Relaxed crystal structures

La3BiO6 (P21/m), relaxed in HSE06:
{"group": "P2_1/m", "cell": {"a": 7.746, "b": 5.866, "c": 8.974, "beta": 115.26}, "sites": [["La", "2e", 0.0343, 0.25, 0.382], ["La", "2e", 0.3073, 0.25, 0.8649], ["La", "2e", 0.8414, 0.25, 0.9241], ["Bi", "2e", 0.5472, 0.25, 0.3274], ["O", "4f", 0.0345, 0.502, 0.8456], ["O", "4f", 0.2147, 0.5135, 0.6101], ["O", "4f", 0.4272, 0.0127, 0.1275]]}

TlLa3O6 (Cmc21), relaxed in HSE06:
{"group": "Cmc2_1", "cell": {"a": 9.477, "b": 11.912, "c": 5.867}, "sites": [["Tl", "4a", 0, 0.1819, 0], ["La", "4a", 0, 0.3978, 0.4341], ["La", "8b", 0.1979, 0.1073, 0.4814], ["O", "4a", 0, 0.0287, 0.1902], ["O", "4a", 0, 0.2182, 0.6532], ["O", "8b", 0.1594, 0.4857, 0.7095], ["O", "8b", 0.1616, 0.2654, 0.2034]]}

TlLa3O6 (Ia-3), relaxed in HSE06:
{"group": "Ia-3", "cell": {"a": 11.175}, "sites": [["Tl", "8b", 0.25, 0.25, 0.25], ["La", "24d", 0.9682, 0, 0.25], ["O", "48e", 0.3863, 0.1536, 0.3777]]}
